Relaxed structures from a DFT study of an O vacancy holding one H in amorphous In-Zn oxide (In:Zn = 1:3)

They can include metastable forms and reference structures, such as a clean host or a free molecule. Learned potentials proposed many of the starting structures, and made any amorphous part.

A periodic cell (HIn18O80Zn54, charge +1), relaxed in r2SCAN:
153
Lattice="12.3941 0 0 0 12.3941 0 0 0 12.3941" pbc="T T T"
Zn 8.088 9.899 0.027
Zn 9.256 0.729 0.325
Zn 10.463 7.405 0.394
O 10.009 9.265 0.393
Zn 1.343 8.305 0.476
O 8.789 2.827 0.721
Zn 8.83 4.8 0.695
O 0.698 4.685 0.798
O 8.218 11.62 0.937
Zn 1.53 11.941 0.901
O 0.629 1.398 1.084
O 4.795 11.401 1.203
O 6.866 4.964 1.282
O 12.211 11.069 1.264
Zn 6.509 12.271 1.346
O 5.678 1.721 1.388
O 7.001 9.009 1.398
O 12.152 7.668 1.505
O 10.07 5.866 1.641
In 6.497 7.05 1.552
O 3.272 4.536 1.689
Zn 3.982 0.823 2.027
In 1.511 3.077 1.988
Zn 3.016 6.633 1.954
O 2.518 8.728 2.009
Zn 7.064 3.051 2.058
O 10.117 0.895 2.234
In 11.301 9.504 2.2
Zn 10.243 2.788 2.283
Zn 11.914 0.294 2.425
In 12.183 5.726 2.423
Zn 3.684 10.246 2.36
O 2.579 11.887 2.561
O 4.838 6.725 2.8
O 11.993 3.515 2.978
Zn 4.734 4.711 2.962
Zn 8.018 9.198 2.955
Zn 8.908 12.048 3.049
O 2.802 2.02 3.226
O 7.02 0.116 3.286
O 8.77 3.565 3.348
O 7.86 7.187 3.311
O 9.674 10.187 3.32
O 1.617 6.261 3.422
In 9.128 5.609 3.621
Zn 1.633 8.306 3.7
O 5.846 3.22 3.793
O 4.666 9.885 4.035
O 12.248 9.006 4.106
Zn 6.12 11.085 4.229
O 12.384 0.128 4.303
Zn 2.059 0.337 4.298
O 11.095 5.756 4.324
Zn 4.791 7.899 4.358
Zn 6.587 1.502 4.554
Zn 3.911 2.829 4.582
O 7.454 9.715 4.814
Zn 11.821 3.912 4.868
O 4.113 4.736 4.963
Zn 0.262 10.662 5.048
Zn 8.9 3.085 5.205
Zn 11.444 7.499 5.206
O 2.94 8.061 5.171
Zn 7.698 7.396 5.284
O 9.213 12.293 5.327
In 2.366 5.898 5.399
In 9.504 10.091 5.46
Zn 6.122 4.314 5.591
O 7.972 5.335 5.575
O 2.075 11.131 5.599
Zn 3.54 9.911 5.694
O 3.45 1.417 5.811
O 9.602 7.963 5.808
O 6.125 12.39 5.781
O 10.634 2.801 5.928
O 7.291 2.594 6.038
O 1.159 3.993 5.954
O 5.908 7.658 6.01
In 11.088 0.623 6.059
O 0.543 6.922 6.303
O 11.251 10.743 6.465
Zn 6.445 9.49 6.581
Zn 7.849 12.038 6.649
H 0.698 4.292 6.766
O 0.565 0.828 7.03
In 4.684 0.294 7.229
In 2.069 2.184 7.185
O 4.859 10.453 7.175
O 3.138 6.335 7.35
Zn 1.827 7.948 7.443
O 8.198 9.864 7.406
Zn 5.061 6.648 7.476
Zn 1.687 11.447 7.49
O 6.011 4.893 7.611
In 8.154 5.178 7.69
Zn 11.797 6.485 7.842
Zn 9.25 8.193 7.791
Zn 7.49 1.955 7.861
Zn 10.534 3.166 7.96
O 10.467 1.123 8.218
O 10.326 5.269 8.159
O 2.407 9.582 8.219
O 2.956 0.361 8.426
O 5.624 1.786 8.446
Zn 11.243 10.172 8.372
O 3.039 3.404 8.51
O 11.02 8.221 8.549
O 7.664 12.37 8.508
O 8.577 3.323 8.653
Zn 4.319 9.479 8.746
Zn 12.221 0.618 8.91
O 8.184 6.963 8.886
In 2.265 5.33 8.978
O 1 6.988 9.034
O 0.398 11.172 9.002
In 5.036 3.72 9.101
O 5.209 7.782 9.085
Zn 8.168 10.51 9.282
Zn 0.065 3.316 9.516
Zn 9.684 0.243 9.812
O 10.038 10.686 9.817
Zn 9.654 6.061 9.938
Zn 6.526 0.67 10.002
Zn 6.941 7.889 10.109
O 0.813 1.624 10.204
Zn 12.103 7.839 10.206
In 1.787 10.215 10.223
O 3.958 5.34 10.317
In 2.844 1.134 10.429
O 1.127 4.574 10.551
O 3.799 9.53 10.724
O 7.254 9.667 10.693
In 8.789 3.062 10.823
O 6.192 3.385 10.836
O 4.902 0.437 10.935
O 8.224 1.09 10.879
O 10.972 3.218 11.02
In 4.184 7.413 10.965
O 8.475 5.109 11.182
O 11.04 6.519 11.179
O 0.393 9.209 11.392
O 10.779 0.203 11.556
Zn 6.483 5.078 11.643
O 2.359 11.756 11.56
Zn 11.896 4.841 11.671
Zn 11.051 10.64 11.701
Zn 12.027 1.635 11.825
O 3.253 2.622 11.845
O 6.074 6.957 11.775
Zn 4.354 11.117 11.769
Zn 5.153 2.207 12.021
In 2.667 4.659 12.021
O 2.696 6.871 12.34

A periodic cell (HIn18O80Zn54, charge +1), relaxed in HSE06:
153
Lattice="12.3941 0 0 0 12.3941 0 0 0 12.3941" pbc="T T T"
Zn 8.084 9.894 0.04
Zn 9.249 0.736 0.321
Zn 10.486 7.411 0.39
O 10.022 9.271 0.398
Zn 1.351 8.299 0.478
O 8.821 2.837 0.711
Zn 8.836 4.801 0.682
O 0.7 4.694 0.807
O 8.201 11.63 0.927
Zn 1.525 11.948 0.907
O 0.628 1.407 1.087
O 4.791 11.399 1.2
O 6.883 4.97 1.268
O 12.213 11.071 1.28
O 5.674 1.736 1.392
O 7.027 8.97 1.405
Zn 6.495 12.279 1.363
In 6.49 7.034 1.549
O 12.155 7.675 1.516
O 10.071 5.871 1.634
O 3.264 4.526 1.682
Zn 3.976 0.843 2.036
In 1.497 3.084 1.985
Zn 3.014 6.631 1.954
O 2.521 8.731 2.011
Zn 7.051 3.076 2.066
O 10.105 0.894 2.242
In 11.303 9.512 2.196
Zn 10.232 2.787 2.283
Zn 11.902 0.302 2.425
In 12.184 5.73 2.418
Zn 3.685 10.256 2.371
O 2.588 11.904 2.561
O 4.841 6.722 2.792
O 11.991 3.524 2.971
Zn 4.696 4.715 2.99
Zn 8.026 9.159 2.975
Zn 8.898 12.029 3.027
O 2.781 2.037 3.23
O 7.016 0.113 3.297
O 8.759 3.583 3.341
O 7.849 7.154 3.323
O 9.674 10.171 3.32
O 1.611 6.255 3.424
In 9.141 5.61 3.602
Zn 1.63 8.297 3.696
O 5.825 3.22 3.814
O 4.667 9.885 4.042
O 12.248 9.015 4.092
O 12.37 0.131 4.307
Zn 2.036 0.337 4.298
O 11.091 5.764 4.304
Zn 6.124 11.084 4.253
Zn 4.786 7.897 4.359
Zn 6.589 1.496 4.568
Zn 3.874 2.837 4.603
O 7.454 9.714 4.817
Zn 11.832 3.911 4.862
O 4.086 4.745 4.965
Zn 0.249 10.669 5.051
Zn 8.896 3.127 5.209
Zn 11.442 7.508 5.189
O 2.941 8.054 5.168
Zn 7.705 7.367 5.292
In 2.348 5.904 5.407
O 9.215 12.272 5.353
In 9.496 10.093 5.457
Zn 6.131 4.294 5.599
O 7.995 5.313 5.591
O 2.067 11.124 5.6
Zn 3.535 9.912 5.692
O 3.437 1.429 5.837
O 9.598 7.973 5.804
O 6.117 12.39 5.8
O 10.633 2.792 5.904
O 1.159 3.999 5.946
O 7.302 2.585 6.039
O 5.915 7.644 6.008
In 11.08 0.618 6.069
O 0.534 6.931 6.294
O 11.241 10.732 6.461
Zn 6.438 9.473 6.583
Zn 7.839 12.014 6.665
H 0.703 4.25 6.773
O 0.57 0.818 7.016
In 4.678 0.307 7.233
In 2.053 2.182 7.207
O 4.855 10.455 7.18
O 3.13 6.331 7.349
O 8.19 9.86 7.407
Zn 5.055 6.641 7.478
Zn 1.821 7.935 7.456
Zn 1.696 11.45 7.494
O 6.016 4.886 7.616
In 8.154 5.173 7.701
Zn 11.798 6.48 7.836
Zn 9.255 8.187 7.788
Zn 7.504 1.963 7.865
Zn 10.568 3.179 7.926
O 10.302 5.296 8.144
O 10.483 1.12 8.211
O 2.398 9.575 8.232
O 2.965 0.367 8.436
O 5.629 1.789 8.436
Zn 11.247 10.179 8.372
O 3.053 3.416 8.487
O 11.022 8.228 8.549
O 7.673 12.38 8.522
O 8.598 3.329 8.651
Zn 4.306 9.476 8.748
Zn 12.236 0.618 8.901
O 8.174 6.961 8.877
In 2.268 5.322 8.974
O 0.994 6.962 9.028
O 0.408 11.168 9.007
In 5.029 3.716 9.09
O 5.197 7.78 9.088
Zn 8.171 10.512 9.283
Zn 0.118 3.322 9.492
Zn 9.676 0.255 9.8
O 10.038 10.7 9.813
Zn 9.657 6.067 9.926
Zn 6.529 0.709 10.006
Zn 6.928 7.886 10.107
O 0.831 1.615 10.2
Zn 12.109 7.835 10.197
In 1.789 10.215 10.226
O 3.945 5.351 10.31
In 2.845 1.119 10.443
O 1.16 4.575 10.564
O 3.79 9.517 10.73
O 7.273 9.654 10.693
In 8.863 3.069 10.811
O 6.144 3.395 10.824
O 4.901 0.439 10.932
O 8.232 1.132 10.87
O 11.004 3.228 11.011
In 4.184 7.407 10.964
O 8.482 5.092 11.165
O 11.04 6.522 11.173
O 0.415 9.197 11.382
O 10.773 0.214 11.555
Zn 6.499 5.07 11.632
O 2.359 11.748 11.56
Zn 11.924 4.85 11.656
Zn 11.031 10.651 11.693
Zn 12.04 1.632 11.81
O 3.241 2.618 11.841
O 6.062 6.947 11.776
Zn 4.352 11.118 11.767
Zn 5.139 2.211 12.023
In 2.679 4.657 12.021
O 2.711 6.867 12.343

A periodic cell (HIn18O80Zn54, charge +1), relaxed in r2SCAN:
153
Lattice="12.3941 0 0 0 12.3941 0 0 0 12.3941" pbc="T T T"
Zn 8.103 9.878 0.014
Zn 9.249 0.742 0.378
Zn 10.467 7.378 0.387
O 10.015 9.236 0.412
Zn 1.347 8.297 0.468
O 8.774 2.774 0.733
Zn 8.855 4.741 0.661
O 0.7 4.654 0.787
O 8.226 11.601 0.932
Zn 1.567 11.908 0.919
O 0.664 1.367 1.118
O 6.901 4.941 1.247
O 4.8 11.361 1.193
O 12.244 11.021 1.279
Zn 6.508 12.238 1.333
O 5.684 1.689 1.361
O 7.04 8.965 1.389
In 6.506 7.016 1.533
O 12.153 7.646 1.489
O 10.072 5.83 1.613
O 3.272 4.498 1.663
Zn 3.022 6.605 1.93
Zn 4.004 0.797 2.029
Zn 7.067 3.025 2.043
In 1.509 3.07 2.027
O 2.522 8.698 1.998
In 11.296 9.473 2.215
O 10.133 0.863 2.276
Zn 10.25 2.759 2.321
Zn 11.933 0.255 2.418
In 12.189 5.706 2.408
Zn 3.695 10.207 2.351
O 2.606 11.856 2.583
O 4.845 6.689 2.772
Zn 4.732 4.671 2.943
O 11.983 3.503 2.968
Zn 8.008 9.163 2.978
Zn 8.895 12.008 3.041
O 2.844 1.998 3.206
O 7.013 0.088 3.281
O 7.855 7.148 3.325
O 9.672 10.162 3.341
O 8.782 3.536 3.372
O 1.629 6.239 3.388
In 9.137 5.576 3.595
O 5.857 3.198 3.75
Zn 1.655 8.26 3.703
O 4.666 9.832 4.025
O 12.269 8.988 4.088
Zn 6.083 11.075 4.227
O 0.022 0.102 4.298
Zn 2.102 0.32 4.314
O 11.096 5.746 4.303
Zn 4.791 7.836 4.357
Zn 6.559 1.503 4.517
Zn 3.849 2.848 4.612
O 7.437 9.73 4.812
Zn 11.948 3.939 4.883
O 4.184 4.736 4.958
Zn 0.277 10.621 5.05
Zn 11.429 7.494 5.163
O 2.952 8.01 5.179
Zn 8.921 3.108 5.253
Zn 7.715 7.327 5.303
O 9.201 12.305 5.34
In 2.332 5.801 5.386
In 9.471 10.09 5.489
Zn 6.127 4.294 5.566
O 7.988 5.278 5.598
O 2.078 11.106 5.607
O 1.302 3.953 5.681
Zn 3.54 9.87 5.684
O 6.035 0.025 5.751
O 3.345 1.419 5.835
O 9.599 7.952 5.794
O 10.684 2.808 5.941
In 11.116 0.598 5.974
O 7.29 2.567 6.023
O 5.924 7.604 6.003
O 0.548 6.956 6.247
O 11.247 10.743 6.451
Zn 6.441 9.451 6.567
Zn 7.775 12.107 6.601
In 1.864 2.417 6.975
O 0.53 0.859 7.058
O 4.859 10.414 7.139
In 4.594 0.29 7.221
O 3.13 6.262 7.334
Zn 1.876 7.911 7.39
O 8.199 9.802 7.4
Zn 5.05 6.603 7.467
Zn 1.677 11.445 7.484
O 5.998 4.835 7.637
Zn 11.009 3.658 7.733
In 8.125 5.101 7.724
Zn 11.81 6.582 7.771
Zn 9.233 8.127 7.779
Zn 7.401 1.996 7.871
O 10.262 5.444 8.054
O 10.362 0.789 8.249
O 2.383 9.542 8.207
H 9.964 1.679 8.282
O 5.557 1.784 8.435
Zn 11.213 10.161 8.369
O 3.002 0.099 8.54
O 2.933 3.31 8.504
O 7.572 12.327 8.47
O 8.726 3.214 8.583
O 10.995 8.227 8.566
Zn 4.3 9.481 8.725
Zn 12.244 0.621 8.917
In 2.199 5.276 8.937
O 8.135 6.928 8.888
O 0.988 6.964 8.995
O 0.361 11.163 8.985
In 4.938 3.694 9.112
O 5.184 7.765 9.059
Zn 8.129 10.479 9.239
Zn 0.022 3.235 9.565
Zn 9.637 6.119 9.928
O 10.01 10.573 9.861
Zn 9.64 0.061 10.01
Zn 6.502 0.622 9.972
Zn 6.904 7.887 10.097
Zn 12.127 7.823 10.194
In 1.799 10.238 10.19
O 0.792 1.57 10.259
O 3.906 5.316 10.268
In 2.849 1.11 10.383
O 1.092 4.541 10.537
O 3.793 9.508 10.709
O 7.24 9.659 10.688
In 8.823 3.022 10.772
O 6.2 3.374 10.787
O 4.917 0.416 10.95
O 8.209 1.065 10.868
In 4.16 7.384 10.929
O 10.969 3.157 11.11
O 8.504 5.059 11.14
O 11.043 6.504 11.159
O 0.409 9.205 11.372
O 10.786 0.138 11.637
Zn 6.507 5.053 11.61
O 2.363 11.745 11.566
O 3.301 2.64 11.724
Zn 11.879 4.817 11.674
Zn 11.116 10.573 11.746
O 6.055 6.921 11.75
Zn 4.353 11.095 11.755
Zn 12.032 1.587 11.886
Zn 5.178 2.187 11.994
In 2.642 4.633 11.997
O 2.685 6.844 12.317

A periodic cell (HIn18O80Zn54, charge +1), relaxed in HSE06:
153
Lattice="12.3941 0 0 0 12.3941 0 0 0 12.3941" pbc="T T T"
Zn 8.097 9.868 0.028
Zn 9.239 0.745 0.375
Zn 10.485 7.382 0.384
O 10.026 9.239 0.417
Zn 1.353 8.291 0.468
O 8.791 2.784 0.736
Zn 8.848 4.744 0.653
O 0.709 4.662 0.792
O 8.206 11.606 0.927
Zn 1.559 11.908 0.922
O 0.663 1.371 1.117
O 6.905 4.946 1.24
O 4.795 11.35 1.188
O 12.24 11.024 1.291
Zn 6.489 12.244 1.348
O 5.673 1.698 1.362
O 7.063 8.927 1.4
In 6.497 7.002 1.53
O 12.155 7.65 1.498
O 10.078 5.827 1.601
O 3.27 4.488 1.653
Zn 3.023 6.601 1.927
Zn 3.996 0.81 2.036
Zn 7.056 3.038 2.047
In 1.504 3.071 2.012
O 2.524 8.7 1.999
In 11.299 9.478 2.21
O 10.122 0.861 2.28
Zn 10.236 2.756 2.32
Zn 11.921 0.264 2.417
In 12.196 5.708 2.401
Zn 3.697 10.212 2.362
O 2.613 11.869 2.58
O 4.848 6.689 2.767
O 11.985 3.508 2.947
Zn 4.711 4.674 2.958
Zn 8.017 9.124 2.998
Zn 8.882 11.982 3.002
O 2.822 2.011 3.206
O 7.011 0.085 3.29
O 7.852 7.116 3.334
O 9.675 10.148 3.339
O 8.782 3.554 3.375
O 1.628 6.232 3.389
In 9.155 5.577 3.572
Zn 1.652 8.251 3.698
O 5.845 3.19 3.764
O 4.668 9.836 4.034
O 12.269 8.996 4.075
O 0.008 0.108 4.301
Zn 2.083 0.319 4.312
O 11.097 5.753 4.278
Zn 6.09 11.076 4.255
Zn 4.784 7.838 4.359
Zn 6.577 1.496 4.537
Zn 3.825 2.85 4.618
O 7.442 9.731 4.815
Zn 11.957 3.928 4.857
O 4.17 4.738 4.956
Zn 11.43 7.5 5.146
Zn 0.266 10.628 5.05
O 2.948 8.007 5.179
Zn 8.923 3.15 5.264
Zn 7.725 7.295 5.308
In 2.324 5.802 5.388
O 9.206 12.289 5.377
In 9.468 10.094 5.483
Zn 6.131 4.278 5.573
O 8.008 5.26 5.619
O 2.069 11.102 5.608
O 1.303 3.957 5.676
Zn 3.537 9.874 5.683
O 6.038 0.025 5.778
O 9.598 7.963 5.79
O 3.335 1.429 5.852
O 10.692 2.808 5.924
In 11.11 0.598 5.977
O 7.305 2.564 6.028
O 5.932 7.591 5.999
O 0.538 6.957 6.24
O 11.239 10.74 6.447
Zn 6.436 9.433 6.564
Zn 7.773 12.07 6.633
O 0.529 0.869 7.044
In 1.851 2.431 6.975
O 4.86 10.413 7.141
In 4.589 0.305 7.224
O 3.123 6.259 7.328
Zn 1.873 7.902 7.388
O 8.192 9.81 7.399
Zn 5.047 6.596 7.467
Zn 1.694 11.447 7.488
O 5.999 4.83 7.642
Zn 11.064 3.677 7.699
In 8.124 5.09 7.736
Zn 11.807 6.591 7.771
Zn 9.233 8.128 7.774
Zn 7.405 1.998 7.875
O 10.262 5.439 8.047
O 2.379 9.533 8.215
O 10.379 0.822 8.261
H 9.996 1.712 8.292
O 5.554 1.786 8.43
Zn 11.215 10.169 8.369
O 3.014 0.104 8.546
O 2.932 3.338 8.476
O 7.591 12.344 8.499
O 8.708 3.225 8.6
O 10.99 8.235 8.567
Zn 4.292 9.475 8.725
Zn 12.265 0.611 8.903
In 2.206 5.286 8.938
O 8.137 6.918 8.876
O 0.983 6.953 8.987
O 0.376 11.155 8.983
In 4.925 3.692 9.097
O 5.176 7.76 9.063
Zn 8.134 10.476 9.245
Zn 0.058 3.238 9.575
Zn 9.642 6.107 9.917
O 10.011 10.599 9.855
Zn 9.631 0.085 10
Zn 6.501 0.661 9.983
Zn 6.898 7.872 10.095
Zn 12.127 7.819 10.187
In 1.8 10.227 10.188
O 0.804 1.559 10.251
O 3.896 5.323 10.263
In 2.848 1.087 10.398
O 1.114 4.556 10.542
O 3.783 9.493 10.712
O 7.262 9.634 10.688
In 8.876 3.029 10.767
O 6.138 3.382 10.781
O 8.214 1.103 10.873
In 4.164 7.379 10.931
O 4.91 0.416 10.951
O 10.992 3.168 11.11
O 8.503 5.044 11.129
O 11.04 6.506 11.153
O 0.423 9.196 11.363
O 10.775 0.147 11.636
Zn 6.51 5.042 11.604
O 2.356 11.729 11.563
O 3.267 2.629 11.729
Zn 11.899 4.83 11.67
Zn 11.098 10.581 11.739
O 6.043 6.911 11.753
Zn 4.347 11.09 11.752
Zn 12.041 1.576 11.873
Zn 5.146 2.192 11.998
In 2.652 4.632 11.993
O 2.698 6.84 12.316
